Relaxed structures from a DFT study of an adlayer of Me-amd on Ni(111)

They can include metastable forms and reference structures, such as a clean host or a free molecule. Learned potentials proposed many of the starting structures, and made any amorphous part.

A slab (C4H9N2Ni64, net moment 39.3 μB), relaxed in rev-vdW-DF2 with the first 32 atoms held:
79
Lattice="9.8909 0 0 -4.9455 8.5658 0 0 0 25" pbc="T T F"
Ni 0 0 6
Ni 2.473 0 6
Ni 4.946 0 6
Ni 7.418 0 6
Ni -1.236 2.141 6
Ni 1.236 2.141 6
Ni 3.709 2.141 6
Ni 6.182 2.141 6
Ni -2.473 4.283 6
Ni 0 4.283 6
Ni 2.473 4.283 6
Ni 4.946 4.283 6
Ni -3.709 6.424 6
Ni -1.236 6.424 6
Ni 1.236 6.424 6
Ni 3.709 6.424 6
Ni 0 1.428 8.019
Ni 2.473 1.428 8.019
Ni 4.946 1.428 8.019
Ni 7.418 1.428 8.019
Ni -1.236 3.569 8.019
Ni 1.236 3.569 8.019
Ni 3.709 3.569 8.019
Ni 6.182 3.569 8.019
Ni -2.473 5.71 8.019
Ni 0 5.71 8.019
Ni 2.473 5.71 8.019
Ni 4.946 5.71 8.019
Ni -3.709 7.852 8.019
Ni -1.236 7.852 8.019
Ni 1.236 7.852 8.019
Ni 3.709 7.852 8.019
Ni 3.713 0.708 10.025
Ni 6.195 0.712 10.014
Ni 8.664 0.711 10.022
Ni 0.01 2.843 10.025
Ni 4.942 2.846 10.043
Ni 7.421 2.863 10.012
Ni -1.242 5.001 10.005
Ni 1.258 4.974 10.04
Ni 6.174 5.003 10.028
Ni 0.007 7.12 10.01
Ni 2.483 7.127 10.026
Ni 4.947 7.132 10.03
Ni 1.242 0.729 10.072
Ni 2.479 2.84 10.064
Ni 3.69 4.971 10.076
Ni -2.476 7.171 10.061
Ni 6.23 2.135 12.013
Ni 8.615 2.132 12.005
Ni -0.062 4.315 11.961
Ni 4.979 4.28 12.034
Ni 7.411 4.292 12.019
Ni -3.698 6.438 12.034
Ni -1.233 6.425 12.009
Ni 1.258 6.407 12.005
Ni 3.717 6.401 12.04
Ni 0.079 8.508 11.972
Ni 2.496 8.544 12.027
Ni 4.923 8.539 12.019
Ni 3.834 2.093 12.064
Ni 1.129 2.161 12.143
Ni 2.509 0.026 12.152
Ni 2.512 4.225 12.186
N 3.065 1.237 13.61
N 1.759 3.241 13.752
C 1.898 1.903 14.041
H 4.79 0.218 14.273
H 0.873 5.057 14.329
C 3.879 0.664 14.703
H -0.17 3.645 14.65
C 0.871 4.008 14.653
H 1.135 0.169 15.042
C 1.081 1.261 15.135
H 0.025 1.552 15.064
H -1.606 8.443 15.253
H 4.182 1.465 15.402
H 1.27 3.955 15.681
H 1.451 1.551 16.134

A slab (C4H9N2Ni64, net moment 39.7 μB), relaxed in rev-vdW-DF2 with the first 32 atoms held:
79
Lattice="9.8909 0 0 -4.9455 8.5658 0 0 0 25" pbc="T T F"
Ni 0 0 6
Ni 2.473 0 6
Ni 4.946 0 6
Ni 7.418 0 6
Ni -1.236 2.141 6
Ni 1.236 2.141 6
Ni 3.709 2.141 6
Ni 6.182 2.141 6
Ni -2.473 4.283 6
Ni 0 4.283 6
Ni 2.473 4.283 6
Ni 4.946 4.283 6
Ni -3.709 6.424 6
Ni -1.236 6.424 6
Ni 1.236 6.424 6
Ni 3.709 6.424 6
Ni 0 1.428 8.019
Ni 2.473 1.428 8.019
Ni 4.946 1.428 8.019
Ni 7.418 1.428 8.019
Ni -1.236 3.569 8.019
Ni 1.236 3.569 8.019
Ni 3.709 3.569 8.019
Ni 6.182 3.569 8.019
Ni -2.473 5.71 8.019
Ni 0 5.71 8.019
Ni 2.473 5.71 8.019
Ni 4.946 5.71 8.019
Ni -3.709 7.852 8.019
Ni -1.236 7.852 8.019
Ni 1.236 7.852 8.019
Ni 3.709 7.852 8.019
Ni 3.715 0.722 10.041
Ni 6.191 0.708 10.015
Ni 8.665 0.71 10.024
Ni 0.018 2.847 10.03
Ni 4.942 2.846 10.041
Ni 7.429 2.858 10.015
Ni -1.239 4.998 10.005
Ni 1.254 4.984 10.032
Ni 6.171 4.996 10.025
Ni -2.477 7.147 10.024
Ni 0.003 7.127 10.015
Ni 2.481 7.13 10.024
Ni 4.947 7.137 10.035
Ni 1.243 0.741 10.072
Ni 2.485 2.848 10.082
Ni 3.688 4.977 10.073
Ni 0.004 -0.001 12.038
Ni 6.234 2.135 11.988
Ni 8.654 2.129 12.008
Ni -0.059 4.315 11.958
Ni 4.966 4.29 12.024
Ni 7.407 4.287 12.012
Ni -3.71 6.425 12.032
Ni -1.246 6.432 12.011
Ni 1.248 6.43 12.006
Ni 3.712 6.42 12.038
Ni -2.469 8.545 12.021
Ni 0.032 8.524 11.988
Ni 2.494 8.553 12.021
Ni 3.793 2.095 12.132
Ni 1.237 2.162 12.164
Ni 2.462 4.266 12.173
N 1.758 3.258 13.824
H 0.015 4.492 13.896
N 3.751 2.101 14.039
H 5.641 1.218 14.205
C 2.702 2.64 14.616
C 0.664 3.898 14.576
C 4.794 1.482 14.856
H 0.01 3.161 15.069
H 4.439 0.549 15.329
H 1.047 4.621 15.316
H 5.168 2.171 15.631
C 2.504 2.596 16.107
H 1.482 2.278 16.352
H 3.201 1.904 16.587
H 2.65 3.594 16.55

A slab (C4H9N2Ni64, net moment 39.8 μB), relaxed in rev-vdW-DF2 with the first 32 atoms held:
79
Lattice="9.8909 0 0 -4.9455 8.5658 0 0 0 25" pbc="T T F"
Ni 0 0 6
Ni 2.473 0 6
Ni 4.946 0 6
Ni 7.418 0 6
Ni -1.236 2.141 6
Ni 1.236 2.141 6
Ni 3.709 2.141 6
Ni 6.182 2.141 6
Ni -2.473 4.283 6
Ni 0 4.283 6
Ni 2.473 4.283 6
Ni 4.946 4.283 6
Ni -3.709 6.424 6
Ni -1.236 6.424 6
Ni 1.236 6.424 6
Ni 3.709 6.424 6
Ni 0 1.428 8.019
Ni 2.473 1.428 8.019
Ni 4.946 1.428 8.019
Ni 7.418 1.428 8.019
Ni -1.236 3.569 8.019
Ni 1.236 3.569 8.019
Ni 3.709 3.569 8.019
Ni 6.182 3.569 8.019
Ni -2.473 5.71 8.019
Ni 0 5.71 8.019
Ni 2.473 5.71 8.019
Ni 4.946 5.71 8.019
Ni -3.709 7.852 8.019
Ni -1.236 7.852 8.019
Ni 1.236 7.852 8.019
Ni 3.709 7.852 8.019
Ni 3.709 0.71 10.023
Ni 6.189 0.714 10.026
Ni 7.432 2.847 10.03
Ni 4.947 2.852 10.024
Ni -1.233 4.99 10.026
Ni 1.24 4.992 10.02
Ni 3.717 4.992 10.016
Ni 6.186 4.997 10.024
Ni -2.47 7.14 10.023
Ni 0.003 7.136 10.027
Ni 2.479 7.137 10.02
Ni 1.233 0.716 10.074
Ni 8.678 0.703 10.057
Ni 0.021 2.84 10.057
Ni 2.461 2.838 10.05
Ni 4.955 7.157 10.05
Ni 3.737 2.135 12.012
Ni 6.182 2.142 12.027
Ni 8.634 2.154 12.022
Ni -2.473 4.282 12.027
Ni -0.007 4.3 12.011
Ni 2.487 4.298 11.996
Ni 4.954 4.278 12.02
Ni -3.69 6.404 12.012
Ni -1.227 6.419 12.027
Ni 1.237 6.424 12.02
Ni 3.704 6.404 11.996
Ni -2.438 8.546 12.014
Ni 0.009 8.56 12.027
Ni 2.454 8.564 12.011
Ni 1.248 2.156 12.182
Ni 4.938 8.548 12.182
N 0.087 0.038 14.084
N 1.247 2.047 14.084
H 2.003 4 14.209
H 3.718 6.974 14.209
C 0.744 0.998 14.743
C 1.881 3.115 14.857
C 4.424 7.521 14.857
H 2.888 2.832 15.214
H 5.173 6.79 15.213
H 1.263 3.429 15.715
H 3.845 7.899 15.716
C 0.922 0.895 16.24
H 1.847 1.385 16.562
H -3.981 8.414 16.561
H 0.084 1.375 16.771

A slab (C4H9N2Ni64, net moment 39.3 μB), relaxed in rev-vdW-DF2 with the first 32 atoms held:
79
Lattice="9.8909 0 0 -4.9455 8.5658 0 0 0 25" pbc="T T F"
Ni 0 0 6
Ni 2.473 0 6
Ni 4.946 0 6
Ni 7.418 0 6
Ni -1.236 2.141 6
Ni 1.236 2.141 6
Ni 3.709 2.141 6
Ni 6.182 2.141 6
Ni -2.473 4.283 6
Ni 0 4.283 6
Ni 2.473 4.283 6
Ni 4.946 4.283 6
Ni -3.709 6.424 6
Ni -1.236 6.424 6
Ni 1.236 6.424 6
Ni 3.709 6.424 6
Ni 0 1.428 8.019
Ni 2.473 1.428 8.019
Ni 4.946 1.428 8.019
Ni 7.418 1.428 8.019
Ni -1.236 3.569 8.019
Ni 1.236 3.569 8.019
Ni 3.709 3.569 8.019
Ni 6.182 3.569 8.019
Ni -2.473 5.71 8.019
Ni 0 5.71 8.019
Ni 2.473 5.71 8.019
Ni 4.946 5.71 8.019
Ni -3.709 7.852 8.019
Ni -1.236 7.852 8.019
Ni 1.236 7.852 8.019
Ni 3.709 7.852 8.019
Ni 1.239 0.71 10.034
Ni 6.19 0.7 10.008
Ni 8.665 0.704 10.027
Ni 0.013 2.853 10.025
Ni 4.947 2.854 10.044
Ni 7.434 2.855 10.013
Ni -1.231 5.005 10.015
Ni 1.244 4.99 10.012
Ni 3.723 4.981 10.049
Ni -2.476 7.147 10.026
Ni -0.004 7.146 10.003
Ni 2.494 7.119 10.035
Ni 3.709 0.754 10.072
Ni 2.481 2.863 10.064
Ni 6.174 4.982 10.063
Ni 4.934 7.116 10.063
Ni 2.482 0.012 12.039
Ni -1.207 2.121 12.026
Ni 1.229 2.126 12.03
Ni 6.264 2.089 11.963
Ni -2.402 4.277 12.016
Ni -0.019 4.278 12.008
Ni -3.667 6.437 12.023
Ni -1.238 6.436 12.02
Ni 1.179 6.458 11.966
Ni 2.495 8.548 12.01
Ni 4.951 8.543 12.038
Ni 0.006 8.564 12.006
Ni 2.391 4.304 12.054
Ni 3.712 6.375 12.148
Ni 3.714 2.174 12.187
Ni 5.092 4.245 12.154
N 3.125 5.173 13.605
N 4.434 3.173 13.762
C 4.291 4.511 14.045
H 1.39 6.186 14.25
H 5.323 1.363 14.35
C 5.321 2.413 14.669
H 6.361 2.779 14.667
C 2.297 5.74 14.69
H 5.043 6.251 15.044
H 6.155 4.869 15.082
C 5.099 5.159 15.142
H 2.828 6.528 15.249
H 1.987 4.938 15.383
H 4.92 2.469 15.696
H 4.72 4.872 16.14

A slab (C4H9N2Ni64, net moment 39.4 μB), relaxed in rev-vdW-DF2 with the first 32 atoms held:
79
Lattice="9.8909 0 0 -4.9455 8.5658 0 0 0 25" pbc="T T F"
Ni 0 0 6
Ni 2.473 0 6
Ni 4.946 0 6
Ni 7.418 0 6
Ni -1.236 2.141 6
Ni 1.236 2.141 6
Ni 3.709 2.141 6
Ni 6.182 2.141 6
Ni -2.473 4.283 6
Ni 0 4.283 6
Ni 2.473 4.283 6
Ni 4.946 4.283 6
Ni -3.709 6.424 6
Ni -1.236 6.424 6
Ni 1.236 6.424 6
Ni 3.709 6.424 6
Ni 0 1.428 8.019
Ni 2.473 1.428 8.019
Ni 4.946 1.428 8.019
Ni 7.418 1.428 8.019
Ni -1.236 3.569 8.019
Ni 1.236 3.569 8.019
Ni 3.709 3.569 8.019
Ni 6.182 3.569 8.019
Ni -2.473 5.71 8.019
Ni 0 5.71 8.019
Ni 2.473 5.71 8.019
Ni 4.946 5.71 8.019
Ni -3.709 7.852 8.019
Ni -1.236 7.852 8.019
Ni 1.236 7.852 8.019
Ni 3.709 7.852 8.019
Ni 1.242 0.696 10.027
Ni 6.183 0.711 10.025
Ni 8.65 0.704 10.043
Ni 0.012 2.845 10.013
Ni 2.478 2.841 10.006
Ni 4.938 2.861 10.01
Ni 7.427 2.858 10.015
Ni -1.23 4.997 10.021
Ni 1.236 5.004 10.026
Ni 3.706 5.019 10.039
Ni 6.184 5.002 10.026
Ni -2.472 7.134 10.03
Ni 3.739 0.686 10.062
Ni 0.021 7.127 10.073
Ni 2.468 7.142 10.065
Ni 4.92 7.125 10.076
Ni 0.021 0.02 12.032
Ni 1.245 2.124 12.021
Ni 3.715 2.134 12.009
Ni -1.211 2.175 12.013
Ni 6.174 2.226 11.971
Ni -0.022 4.246 12.005
Ni 2.479 4.206 11.961
Ni -2.473 4.302 12.028
Ni 4.949 4.3 12.004
Ni -1.266 6.409 12.018
Ni 6.172 6.431 12.038
Ni -2.451 8.56 12.034
Ni 7.445 0.119 12.065
Ni 1.208 6.313 12.143
Ni 4.989 0.006 12.15
Ni 3.689 6.476 12.19
N 1.371 8.444 13.611
N 2.461 6.317 13.755
C 1.372 7.103 14.047
H 6.288 1.883 14.274
H 3.595 4.644 14.328
C 6.213 0.871 14.704
H 1.855 4.449 14.67
C 2.69 5.169 14.659
H -0.512 7.301 15.05
H 0.137 5.65 15.064
C 0.409 6.71 15.139
H 5.254 0.798 15.241
H 7.047 0.732 15.414
H 2.856 5.546 15.683
H 0.845 6.883 16.139

A slab (C8H18N4Ni64, net moment 39.8 μB), relaxed in rev-vdW-DF2 with the first 32 atoms held:
94
Lattice="9.8909 0 0 -4.9455 8.5658 0 0 0 25" pbc="T T F"
Ni 0 0 6
Ni 2.473 0 6
Ni 4.946 0 6
Ni 7.418 0 6
Ni -1.236 2.141 6
Ni 1.236 2.141 6
Ni 3.709 2.141 6
Ni 6.182 2.141 6
Ni -2.473 4.283 6
Ni 0 4.283 6
Ni 2.473 4.283 6
Ni 4.946 4.283 6
Ni -3.709 6.424 6
Ni -1.236 6.424 6
Ni 1.236 6.424 6
Ni 3.709 6.424 6
Ni 0 1.428 8.019
Ni 2.473 1.428 8.019
Ni 4.946 1.428 8.019
Ni 7.418 1.428 8.019
Ni -1.236 3.569 8.019
Ni 1.236 3.569 8.019
Ni 3.709 3.569 8.019
Ni 6.182 3.569 8.019
Ni -2.473 5.71 8.019
Ni 0 5.71 8.019
Ni 2.473 5.71 8.019
Ni 4.946 5.71 8.019
Ni -3.709 7.852 8.019
Ni -1.236 7.852 8.019
Ni 1.236 7.852 8.019
Ni 3.709 7.852 8.019
Ni 1.254 0.699 10.008
Ni 6.182 0.729 10.04
Ni 8.656 0.709 9.996
Ni 0.012 2.847 9.991
Ni 2.496 2.842 10.022
Ni -1.252 4.997 10.034
Ni 1.243 5.002 9.985
Ni 3.74 4.983 10.016
Ni 2.471 7.135 9.995
Ni 4.968 7.121 10.024
Ni 3.717 0.733 10.068
Ni 4.964 2.851 10.082
Ni 7.414 2.877 10.079
Ni 6.174 4.985 10.121
Ni -2.474 7.118 10.077
Ni -0.03 7.133 10.056
Ni 0.059 4.245 11.935
Ni 2.444 4.307 11.937
Ni 0.005 0.017 11.974
Ni 2.487 0.013 12.024
Ni -1.177 2.118 11.97
Ni 1.254 2.116 11.993
Ni 1.249 6.434 11.997
Ni 3.682 6.43 11.963
Ni 0.006 8.54 12.024
Ni 2.497 8.531 11.975
Ni 6.272 2.1 12.144
Ni 6.117 6.448 12.148
Ni 3.715 2.152 12.167
Ni 4.923 4.245 12.162
Ni -2.406 4.296 12.163
Ni -1.204 6.39 12.165
N 4.231 3.242 13.849
H -0.059 3.991 13.933
H 2.56 4.547 13.926
N -1.728 5.297 13.853
N 6.229 2.098 14.059
N 6.161 6.435 14.062
H 8.163 1.338 14.259
H 4.217 7.167 14.267
C 5.154 2.592 14.632
C 3.132 3.872 14.597
C -0.627 4.671 14.601
C -2.652 5.946 14.634
C 7.247 1.433 14.864
C 5.139 7.097 14.865
H 2.418 3.133 15.002
H 0.089 5.412 14.999
H 6.936 0.409 15.148
H -4.455 8.131 15.128
H -1 4.036 15.426
H 3.507 4.513 15.416
H 7.499 2.001 15.777
H 4.906 6.54 15.789
C 4.895 2.43 16.109
C -2.396 6.11 16.111
H 3.847 2.151 16.285
H -1.343 6.367 16.292
H 5.531 1.656 16.546
H -3.017 6.901 16.541
H 5.074 3.372 16.655
H -2.599 5.176 16.663

A slab (C8H18N4Ni64, net moment 39.4 μB), relaxed in rev-vdW-DF2 with the first 32 atoms held:
94
Lattice="9.8909 0 0 -4.9455 8.5658 0 0 0 25" pbc="T T F"
Ni 0 0 6
Ni 2.473 0 6
Ni 4.946 0 6
Ni 7.418 0 6
Ni -1.236 2.141 6
Ni 1.236 2.141 6
Ni 3.709 2.141 6
Ni 6.182 2.141 6
Ni -2.473 4.283 6
Ni 0 4.283 6
Ni 2.473 4.283 6
Ni 4.946 4.283 6
Ni -3.709 6.424 6
Ni -1.236 6.424 6
Ni 1.236 6.424 6
Ni 3.709 6.424 6
Ni 0 1.428 8.019
Ni 2.473 1.428 8.019
Ni 4.946 1.428 8.019
Ni 7.418 1.428 8.019
Ni -1.236 3.569 8.019
Ni 1.236 3.569 8.019
Ni 3.709 3.569 8.019
Ni 6.182 3.569 8.019
Ni -2.473 5.71 8.019
Ni 0 5.71 8.019
Ni 2.473 5.71 8.019
Ni 4.946 5.71 8.019
Ni -3.709 7.852 8.019
Ni -1.236 7.852 8.019
Ni 1.236 7.852 8.019
Ni 3.709 7.852 8.019
Ni 3.696 0.722 10.037
Ni 6.186 0.723 9.985
Ni 8.69 0.692 10.022
Ni 0.024 2.835 10.025
Ni 7.42 2.845 9.991
Ni -1.232 4.996 9.994
Ni 1.253 4.982 10.002
Ni 6.179 4.999 10.023
Ni 0.004 7.135 9.988
Ni 2.49 7.122 10.018
Ni 1.23 0.7 10.128
Ni 2.472 2.831 10.069
Ni 4.916 2.876 10.104
Ni 3.717 5.005 10.071
Ni 4.957 7.129 10.066
Ni -2.477 7.163 10.081
Ni 7.389 0.022 11.94
Ni 0.061 8.53 11.937
Ni 6.21 2.14 11.998
Ni 8.64 2.125 11.963
Ni -2.402 4.231 11.955
Ni 0.007 4.292 11.975
Ni 2.46 4.266 12.002
Ni -1.183 6.401 11.992
Ni 1.214 6.398 11.986
Ni -3.581 6.383 12.073
Ni 2.547 0.002 12.182
Ni 3.754 2.111 12.169
Ni 1.178 2.153 12.153
Ni 4.995 4.296 12.164
Ni 3.61 6.425 12.15
Ni 4.965 8.492 12.177
N 5.553 5.511 13.62
N 4.216 7.495 13.768
N 3.223 1.016 13.863
H -0.03 8.302 13.928
C 4.361 6.148 14.028
N 1.244 2.194 14.067
H -0.643 3.065 14.237
H 8.117 0.683 14.273
H -2.584 4.573 14.301
C 4.309 0.364 14.612
C 2.294 1.653 14.646
C 6.378 4.987 14.723
H 2.305 7.764 14.746
C 3.301 8.228 14.662
C 0.229 2.861 14.877
H 3.647 4.382 14.998
H 2.474 5.713 14.996
H 4.999 1.094 15.074
C 3.54 5.47 15.101
H 0.587 3.834 15.262
H 5.867 4.186 15.286
H -3.246 5.807 15.418
H -1.026 8.242 15.385
H -0.105 2.238 15.725
H 3.754 8.285 15.671
C 2.497 1.727 16.139
H 3.867 5.768 16.115
H 3.546 1.94 16.384
H 2.244 0.765 16.616
H 1.875 2.504 16.593

A slab (C12H27N6Ni64, net moment 40 μB), relaxed in rev-vdW-DF2 with the first 32 atoms held:
109
Lattice="9.8909 0 0 -4.9455 8.5658 0 0 0 25" pbc="T T F"
Ni 0 0 6
Ni 2.473 0 6
Ni 4.946 0 6
Ni 7.418 0 6
Ni -1.236 2.141 6
Ni 1.236 2.141 6
Ni 3.709 2.141 6
Ni 6.182 2.141 6
Ni -2.473 4.283 6
Ni 0 4.283 6
Ni 2.473 4.283 6
Ni 4.946 4.283 6
Ni -3.709 6.424 6
Ni -1.236 6.424 6
Ni 1.236 6.424 6
Ni 3.709 6.424 6
Ni 0 1.428 8.019
Ni 2.473 1.428 8.019
Ni 4.946 1.428 8.019
Ni 7.418 1.428 8.019
Ni -1.236 3.569 8.019
Ni 1.236 3.569 8.019
Ni 3.709 3.569 8.019
Ni 6.182 3.569 8.019
Ni -2.473 5.71 8.019
Ni 0 5.71 8.019
Ni 2.473 5.71 8.019
Ni 4.946 5.71 8.019
Ni -3.709 7.852 8.019
Ni -1.236 7.852 8.019
Ni 1.236 7.852 8.019
Ni 3.709 7.852 8.019
Ni 3.711 0.714 9.992
Ni 6.217 0.688 10.029
Ni 4.942 2.842 9.982
Ni 7.445 2.833 10.007
Ni -1.197 4.98 10.005
Ni 3.7 5.012 10.044
Ni 6.192 4.99 9.964
Ni 0.036 7.129 10.006
Ni -2.462 7.151 9.968
Ni 4.932 7.156 10.015
Ni 1.205 0.733 10.094
Ni 8.653 0.719 10.13
Ni 0.011 2.862 10.132
Ni 2.444 2.853 10.095
Ni 1.256 4.987 10.076
Ni 2.473 7.131 10.111
Ni 6.165 2.132 11.947
Ni 5.006 4.25 11.923
Ni -2.461 4.295 11.919
Ni -3.637 6.394 11.899
Ni -1.248 6.453 11.919
Ni 4.929 0.005 11.972
Ni 3.737 2.103 11.982
Ni -2.436 8.564 11.973
Ni 2.573 4.26 12.122
Ni 1.208 6.408 12.142
Ni 3.802 6.417 12.104
Ni 4.973 8.5 12.145
Ni -1.256 2.192 12.155
Ni 0.047 4.326 12.16
Ni 2.418 8.553 12.207
Ni 1.23 2.08 12.305
H 6.328 6.167 13.799
N 4.556 7.34 13.824
N 0.604 5.427 13.881
H -1.285 6.37 13.938
N -1.294 2.588 14.038
N 2.701 4.485 14.023
H 4.776 4.534 14.139
N 2.481 8.305 14.136
H 6.5 2.587 14.212
H 7.23 4.186 14.21
N 0.901 1.915 14.251
H 5.468 0.41 14.398
H 2.811 1.116 14.487
C 5.761 6.83 14.491
C 7.376 3.15 14.581
C 1.655 4.986 14.644
C -0.551 5.924 14.638
H 4.072 3.007 14.654
C 3.925 4.098 14.695
C 3.577 7.797 14.661
C -0.253 2.289 14.816
H -3.446 7.635 14.788
C 6.34 0.147 15.017
C 1.993 1.498 15.119
H -1.068 5.118 15.182
H 5.541 6.2 15.368
H -0.295 6.718 15.356
H 6.6 1.025 15.63
H 2.394 2.327 15.727
H 7.33 3.177 15.684
H 3.997 4.434 15.744
H 1.093 7.911 15.707
H 1.71 0.694 15.823
C 1.573 5.095 16.147
C 3.798 7.699 16.152
C -0.414 2.37 16.325
H 4.75 8.172 16.431
H 0.591 4.778 16.506
H 1.702 6.134 16.48
H 3.865 6.65 16.477
H -0.727 3.375 16.635
H 8.692 1.686 16.673
H 2.327 4.481 16.65
H 2.997 8.178 16.723
H 0.509 2.131 16.86

A slab (C12H27N6Ni64, net moment 40 μB), relaxed in rev-vdW-DF2 with the first 32 atoms held:
109
Lattice="9.8909 0 0 -4.9455 8.5658 0 0 0 25" pbc="T T F"
Ni 0 0 6
Ni 2.473 0 6
Ni 4.946 0 6
Ni 7.418 0 6
Ni -1.236 2.141 6
Ni 1.236 2.141 6
Ni 3.709 2.141 6
Ni 6.182 2.141 6
Ni -2.473 4.283 6
Ni 0 4.283 6
Ni 2.473 4.283 6
Ni 4.946 4.283 6
Ni -3.709 6.424 6
Ni -1.236 6.424 6
Ni 1.236 6.424 6
Ni 3.709 6.424 6
Ni 0 1.428 8.019
Ni 2.473 1.428 8.019
Ni 4.946 1.428 8.019
Ni 7.418 1.428 8.019
Ni -1.236 3.569 8.019
Ni 1.236 3.569 8.019
Ni 3.709 3.569 8.019
Ni 6.182 3.569 8.019
Ni -2.473 5.71 8.019
Ni 0 5.71 8.019
Ni 2.473 5.71 8.019
Ni 4.946 5.71 8.019
Ni -3.709 7.852 8.019
Ni -1.236 7.852 8.019
Ni 1.236 7.852 8.019
Ni 3.709 7.852 8.019
Ni 6.189 0.716 9.995
Ni 0.017 2.842 10.038
Ni 4.939 2.836 10.024
Ni 7.442 2.856 10.048
Ni -1.231 4.972 10.045
Ni 3.696 4.989 10.012
Ni 6.192 4.989 10.01
Ni 0 7.135 9.992
Ni 2.473 7.14 9.994
Ni -2.46 7.154 10.018
Ni 4.947 7.153 10.014
Ni 1.246 0.691 10.072
Ni 3.682 0.735 10.116
Ni 8.688 0.73 10.089
Ni 2.493 2.861 10.068
Ni 1.228 4.963 10.074
Ni 4.936 4.288 11.943
Ni 6.178 6.425 11.939
Ni 7.408 0.001 11.982
Ni 1.303 2.1 11.967
Ni 6.208 2.115 11.967
Ni -1.202 6.407 11.956
Ni 1.227 6.442 11.97
Ni 3.706 6.429 11.953
Ni 0.039 8.553 11.976
Ni -0.006 4.232 12.136
Ni 7.361 4.309 12.098
Ni -1.195 2.147 12.151
Ni 3.764 2.17 12.246
Ni 2.48 4.329 12.154
Ni -2.434 8.503 12.231
Ni 4.936 8.521 12.192
N -0.589 3.148 13.868
H 1.266 2.119 14.023
N 7.311 4.308 14.006
N 4.017 2.634 14.139
N 2.657 4.506 14.063
H 5.531 5.407 14.109
H 1.817 6.423 14.145
N -2.582 8.046 14.125
N 4.995 8.239 14.107
H 5.358 1.038 14.232
H -0.519 7.708 14.179
H 2.914 8.443 14.193
C -1.582 3.713 14.624
C 0.478 2.547 14.669
C 1.816 5.486 14.733
C 3.381 3.632 14.768
C 6.268 4.949 14.79
H 0.761 5.161 14.772
C -1.399 7.538 14.817
C -3.752 8.062 14.777
C 4.955 1.812 14.901
C 3.76 8.256 14.876
H -1.452 6.447 14.986
H 0.1 1.74 15.303
H 5.825 2.382 15.274
H 0.955 3.287 15.322
H 5.74 4.235 15.433
H -3.214 5.735 15.436
H 3.578 7.295 15.384
H 8.675 0.482 15.651
H 4.482 1.306 15.758
H 2.142 5.733 15.757
H -1.206 8.03 15.786
C -1.507 3.651 16.131
C 3.452 3.772 16.278
C -3.815 7.936 16.287
H -1.459 2.607 16.478
H -0.598 4.152 16.501
H -2.37 4.126 16.605
H 3.756 4.789 16.57
H 5.313 7.208 16.599
H 0.844 0.339 16.732
H 4.159 3.07 16.729
H 2.466 3.588 16.734
H -2.861 7.638 16.73

A slab (C12H27N6Ni64, net moment 39.9 μB), relaxed in rev-vdW-DF2 with the first 32 atoms held:
109
Lattice="9.8909 0 0 -4.9455 8.5658 0 0 0 25" pbc="T T F"
Ni 0 0 6
Ni 2.473 0 6
Ni 4.946 0 6
Ni 7.418 0 6
Ni -1.236 2.141 6
Ni 1.236 2.141 6
Ni 3.709 2.141 6
Ni 6.182 2.141 6
Ni -2.473 4.283 6
Ni 0 4.283 6
Ni 2.473 4.283 6
Ni 4.946 4.283 6
Ni -3.709 6.424 6
Ni -1.236 6.424 6
Ni 1.236 6.424 6
Ni 3.709 6.424 6
Ni 0 1.428 8.019
Ni 2.473 1.428 8.019
Ni 4.946 1.428 8.019
Ni 7.418 1.428 8.019
Ni -1.236 3.569 8.019
Ni 1.236 3.569 8.019
Ni 3.709 3.569 8.019
Ni 6.182 3.569 8.019
Ni -2.473 5.71 8.019
Ni 0 5.71 8.019
Ni 2.473 5.71 8.019
Ni 4.946 5.71 8.019
Ni -3.709 7.852 8.019
Ni -1.236 7.852 8.019
Ni 1.236 7.852 8.019
Ni 3.709 7.852 8.019
Ni 1.246 0.713 9.989
Ni 8.634 0.72 10.048
Ni -0.014 2.842 10.028
Ni 2.493 2.846 10.018
Ni -1.262 4.978 10.039
Ni 1.239 4.993 9.996
Ni 3.747 4.977 10.034
Ni -2.474 7.136 10.012
Ni 2.485 7.147 10.027
Ni 4.962 7.135 10.009
Ni -0.004 7.153 10.034
Ni 3.741 0.726 10.052
Ni 6.186 0.672 10.103
Ni 4.949 2.848 10.066
Ni 7.43 2.847 10.073
Ni 6.191 4.994 10.066
Ni 0.013 0.018 11.94
Ni 2.481 0.022 11.953
Ni 6.186 2.087 11.974
Ni 1.241 2.151 11.958
Ni 0.01 4.301 11.977
Ni 2.466 4.311 11.964
Ni -1.226 6.403 11.971
Ni 1.236 6.409 11.967
Ni 3.722 6.403 11.956
Ni 4.993 4.295 12.141
Ni -3.696 6.507 12.09
Ni -1.197 2.144 12.177
Ni 3.674 2.182 12.153
Ni 7.404 4.28 12.159
Ni -0.045 8.547 12.24
Ni 2.514 8.525 12.212
N 6.239 4.257 13.868
H 6.135 2.142 14.024
N -3.662 6.56 13.997
H 1.079 0.077 14.1
N -0.981 1.955 14.096
N 3.429 2.124 14.071
H 2.288 3.875 14.083
N 2.943 8.439 14.11
N -0.592 8.563 14.126
H 0.177 3.688 14.157
H -0.098 6.538 14.275
H 2.03 6.557 14.308
H 3.781 6.527 14.475
C 6.252 5.402 14.62
C 6.204 3.035 14.672
C 2.877 7.117 14.725
C 8.445 0.897 14.77
C 3.881 1.078 14.767
C 2.948 3.308 14.766
C -3.751 7.782 14.78
C -0.39 3.049 14.853
C -0.327 7.383 14.943
H 3.76 4.004 15.047
H 7.105 2.925 15.279
H -1.135 3.71 15.34
H 5.346 3.026 15.351
H -2.849 7.953 15.38
H 5.279 7.753 15.461
H 0.305 2.693 15.631
H -1.195 7.084 15.559
H 0.527 7.524 15.627
H 2.357 3.073 15.665
H 2.772 7.127 15.825
C 6.254 5.323 16.128
C 8.511 0.92 16.287
C 3.929 1.101 16.283
H 6.971 4.575 16.491
H 5.26 5.025 16.504
H 4.912 0.745 16.627
H -3.384 6.286 16.583
H 7.884 0.144 16.739
H 3.176 0.434 16.735
H -0.353 0.79 16.663
H 8.161 1.891 16.666
H 3.772 2.103 16.692
